Relaxed surfaces of Zr4GaC3 (P63/mmc)

Miller indices refer to the conventional cell with roughly a = 3.3 Å, c = 25.0 Å. A slab's termination, or an adsorbate's site, needn't be the most stable one. Unless it was free, the lattice is the bulk crystal's, which may come from another functional.

A (0001) slab with O added as an adsorbate (C24Ga8OZr32), relaxed in RPBE with the first 32 atoms held:
65
Lattice="6.7308 0 0 -3.3654 5.8291 0 0 0 37.795" pbc="T T F"
Ga 1.683 0.972 6.31
Ga 5.048 0.972 6.31
Ga 0 3.886 6.31
Ga 3.365 3.886 6.31
Zr 0 0 8.568
Zr 3.365 0 8.568
Zr -1.683 2.915 8.568
Zr 1.683 2.915 8.568
C 0 1.943 9.747
C 3.365 1.943 9.747
C -1.683 4.858 9.747
C 1.683 4.858 9.747
Zr 1.683 0.972 11.214
Zr 5.048 0.972 11.214
Zr 0 3.886 11.214
Zr 3.365 3.886 11.214
C 0 0 12.529
C 3.365 0 12.529
C -1.683 2.915 12.529
C 1.683 2.915 12.529
Zr 0 1.943 13.845
Zr 3.365 1.943 13.845
Zr -1.683 4.858 13.845
Zr 1.683 4.858 13.845
C 1.683 0.972 15.325
C 5.048 0.972 15.325
C 0 3.886 15.325
C 3.365 3.886 15.325
Zr 0 0 16.487
Zr 3.365 0 16.487
Zr -1.683 2.915 16.487
Zr 1.683 2.915 16.487
Ga 0.026 1.92 18.805
Ga 3.34 1.92 18.805
Ga -1.683 4.889 18.806
Ga 1.683 4.864 18.807
Zr 1.683 2.908 21.127
Zr 5.048 2.908 21.12
Zr 0.001 5.822 21.128
Zr 3.365 5.822 21.128
C 1.683 0.965 22.293
C 5.048 0.968 22.289
C -0.003 3.877 22.287
C 3.368 3.877 22.287
Zr -0.002 1.938 23.77
Zr 3.368 1.938 23.77
Zr -1.683 4.848 23.77
Zr 1.683 4.851 23.769
C 1.683 2.911 25.086
C 5.048 2.908 25.087
C 0.003 5.821 25.086
C 3.362 5.821 25.086
Zr 5.048 0.945 26.408
Zr 1.683 0.964 26.378
Zr 0.018 3.889 26.408
Zr 3.348 3.889 26.408
C -0.004 1.939 27.876
C 3.37 1.939 27.876
C -1.683 4.847 27.876
C 1.683 4.852 27.925
Zr 5.048 2.909 28.977
Zr 0.07 0.035 29.088
Zr 3.295 0.035 29.088
Zr 1.683 2.827 29.088
O 1.683 0.965 30.164
